Relaxed surfaces of Ti2Si3Al (Amm2)

Miller indices refer to the conventional cell with roughly a = 3.6 Å, b = 3.6 Å, c = 13.6 Å. A slab's termination, or an adsorbate's site, needn't be the most stable one. Unless it was free, the lattice is the bulk crystal's, which may come from another functional.

A (001) slab (2 Al, 6 Si and 4 Ti atoms), relaxed in RPBE with the first 6 atoms held:
12
Lattice="3.6306 0 0 0 3.6499 0 0 0 26.6291" pbc="T T F"
Si 1.815 0 6.3
Ti 0 1.825 6.567
Si 1.815 1.825 8.626
Al 0 0 8.669
Ti 1.815 0 10.752
Si 0 1.825 11.222
Si 1.815 1.825 12.893
Ti 0 0 13.394
Si 1.815 0 15.492
Al 0 1.825 15.479
Ti 1.815 1.825 17.574
Si 0 0 17.847

A (001) slab with H added as an adsorbate (8 Al, 1 H, 24 Si and 16 Ti atoms), relaxed in RPBE with the first 24 atoms held:
49
Lattice="0 7.2998 0 -7.2613 -3.6499 0 0 0 26.6291" pbc="T T F"
Si -3.631 0 6.285
Si 0 0 6.285
Si -3.631 3.65 6.285
Si 0 3.65 6.285
Ti -5.446 -1.825 6.558
Ti -5.446 1.825 6.558
Ti -1.815 1.825 6.558
Ti -1.815 5.475 6.558
Si -5.446 0 8.638
Si -1.815 0 8.638
Si -5.446 3.65 8.638
Si -1.815 3.65 8.638
Al -3.631 -1.825 8.651
Al -3.631 1.825 8.651
Al 0 1.825 8.651
Al 0 5.475 8.651
Ti -3.631 0 10.734
Ti 0 0 10.734
Ti -3.631 3.65 10.734
Ti 0 3.65 10.734
Si -5.446 -1.825 11.222
Si -5.446 1.825 11.222
Si -1.815 1.825 11.222
Si -1.815 5.475 11.222
Si -3.63 -1.824 12.888
Si -3.63 1.824 12.888
Si 0 1.826 12.889
Si 0 5.474 12.889
Ti -5.45 0 13.384
Ti -1.812 0 13.377
Ti -5.449 3.65 13.374
Ti -1.812 3.65 13.383
Al -3.625 3.65 15.448
Si -5.444 -1.826 15.485
Al -3.637 0 15.45
Al -0.004 0 15.455
Si -5.444 1.826 15.485
Si -1.816 1.83 15.488
Al -0.001 3.65 15.468
Si -1.816 5.47 15.488
Ti -3.62 1.823 17.55
Ti -3.62 5.477 17.55
Ti -7.253 -1.849 17.585
Ti -7.253 1.849 17.585
Si -5.381 3.65 17.724
Si -1.852 0 17.781
Si -5.456 0 17.867
Si -1.793 3.65 17.861
H -0.339 0 18.646

A (001) slab with H added as an adsorbate (8 Al, 1 H, 24 Si and 16 Ti atoms), relaxed in RPBE with the first 24 atoms held:
49
Lattice="0 7.2998 0 -7.2613 -3.6499 0 0 0 26.6291" pbc="T T F"
Si -5.446 0 6.3
Si -1.815 0 6.3
Si -5.446 3.65 6.3
Si -1.815 3.65 6.3
Ti -3.631 -1.825 6.567
Ti -3.631 1.825 6.567
Ti 0 1.825 6.567
Ti 0 5.475 6.567
Si -5.446 -1.825 8.626
Si -5.446 1.825 8.626
Si -1.815 1.825 8.626
Si -1.815 5.475 8.626
Al -3.631 0 8.669
Al 0 0 8.669
Al -3.631 3.65 8.669
Al 0 3.65 8.669
Ti -5.446 0 10.752
Ti -1.815 0 10.752
Ti -5.446 3.65 10.752
Ti -1.815 3.65 10.752
Si -3.631 -1.825 11.222
Si -3.631 1.825 11.222
Si 0 1.825 11.222
Si 0 5.475 11.222
Si -5.446 -1.824 12.887
Si -5.447 1.824 12.892
Si -1.815 1.824 12.892
Si -1.815 5.476 12.887
Ti -3.631 -0.001 13.398
Ti 0 0.001 13.404
Ti -3.631 3.65 13.401
Ti 0 3.651 13.404
Al -7.258 -1.823 15.484
Al -3.631 -1.817 15.479
Si -5.453 0.004 15.488
Si -1.808 0.004 15.488
Al -3.631 1.826 15.463
Si -5.449 3.648 15.485
Si -1.812 3.648 15.485
Al -0.003 5.477 15.484
Ti -5.423 -1.826 17.598
Ti -5.468 1.815 17.569
Ti -1.793 1.815 17.569
Ti -1.838 5.474 17.598
Si -3.631 3.583 17.739
Si -3.631 0.05 17.82
Si -7.258 3.648 17.871
Si -0.004 3.648 17.871
H -3.631 -1.474 18.644

A (001) slab with H added as an adsorbate (8 Al, 1 H, 24 Si and 16 Ti atoms), relaxed in RPBE with the first 24 atoms held:
49
Lattice="0 7.2998 0 -7.2613 -3.6499 0 0 0 26.6291" pbc="T T F"
Si -3.631 0 6.285
Si 0 0 6.285
Si -3.631 3.65 6.285
Si 0 3.65 6.285
Ti -5.446 -1.825 6.558
Ti -5.446 1.825 6.558
Ti -1.815 1.825 6.558
Ti -1.815 5.475 6.558
Si -5.446 0 8.638
Si -1.815 0 8.638
Si -5.446 3.65 8.638
Si -1.815 3.65 8.638
Al -3.631 -1.825 8.651
Al -3.631 1.825 8.651
Al 0 1.825 8.651
Al 0 5.475 8.651
Ti -3.631 0 10.734
Ti 0 0 10.734
Ti -3.631 3.65 10.734
Ti 0 3.65 10.734
Si -5.446 -1.825 11.222
Si -5.446 1.825 11.222
Si -1.815 1.825 11.222
Si -1.815 5.475 11.222
Si -3.633 -1.823 12.892
Si -3.633 1.826 12.893
Si 0.001 1.825 12.891
Si -0.002 5.473 12.894
Ti -5.449 0.006 13.376
Ti -1.813 0.004 13.371
Ti -5.452 3.649 13.375
Ti -1.815 3.645 13.376
Al -3.633 0.002 15.449
Al -0.006 3.635 15.45
Si -5.438 -1.816 15.494
Si -5.453 1.819 15.499
Si -1.832 1.81 15.489
Al -7.256 3.651 15.472
Al -3.633 3.652 15.461
Si -1.813 5.482 15.481
Ti -3.618 -1.819 17.531
Ti -0.02 5.432 17.534
Ti -7.252 -1.826 17.608
Ti -3.646 1.839 17.563
Si -5.441 0.006 17.826
Si -1.843 0.005 17.782
Si -1.818 3.635 17.846
Si -5.488 3.685 17.925
H -6.497 -2.843 19.042

A (001) slab with H added as an adsorbate (8 Al, 1 H, 24 Si and 16 Ti atoms), relaxed in RPBE with the first 24 atoms held:
49
Lattice="0 7.2998 0 -7.2613 -3.6499 0 0 0 26.6291" pbc="T T F"
Si -5.446 0 6.3
Si -1.815 0 6.3
Si -5.446 3.65 6.3
Si -1.815 3.65 6.3
Ti -3.631 -1.825 6.567
Ti -3.631 1.825 6.567
Ti 0 1.825 6.567
Ti 0 5.475 6.567
Si -5.446 -1.825 8.626
Si -5.446 1.825 8.626
Si -1.815 1.825 8.626
Si -1.815 5.475 8.626
Al -3.631 0 8.669
Al 0 0 8.669
Al -3.631 3.65 8.669
Al 0 3.65 8.669
Ti -5.446 0 10.752
Ti -1.815 0 10.752
Ti -5.446 3.65 10.752
Ti -1.815 3.65 10.752
Si -3.631 -1.825 11.222
Si -3.631 1.825 11.222
Si 0 1.825 11.222
Si 0 5.475 11.222
Si -5.445 -1.821 12.901
Si -5.445 1.822 12.901
Si -1.817 1.829 12.901
Si -1.817 5.472 12.901
Ti -3.62 0 13.385
Ti 0 0 13.376
Ti -3.642 3.65 13.385
Ti 0 3.65 13.382
Al -3.631 -1.825 15.479
Si -5.445 0.001 15.477
Si -1.814 0 15.513
Al -3.63 1.825 15.479
Al 0 1.817 15.479
Si -5.448 3.65 15.513
Si -1.816 3.65 15.477
Al 0 5.484 15.479
Ti -5.454 -1.842 17.568
Ti -5.453 1.842 17.568
Ti -1.807 1.808 17.568
Ti -1.808 5.492 17.568
Si 0 3.651 17.707
Si -3.641 0 17.835
Si -3.621 3.65 17.835
Si 0 7.299 18.493
H 0 7.291 20.028
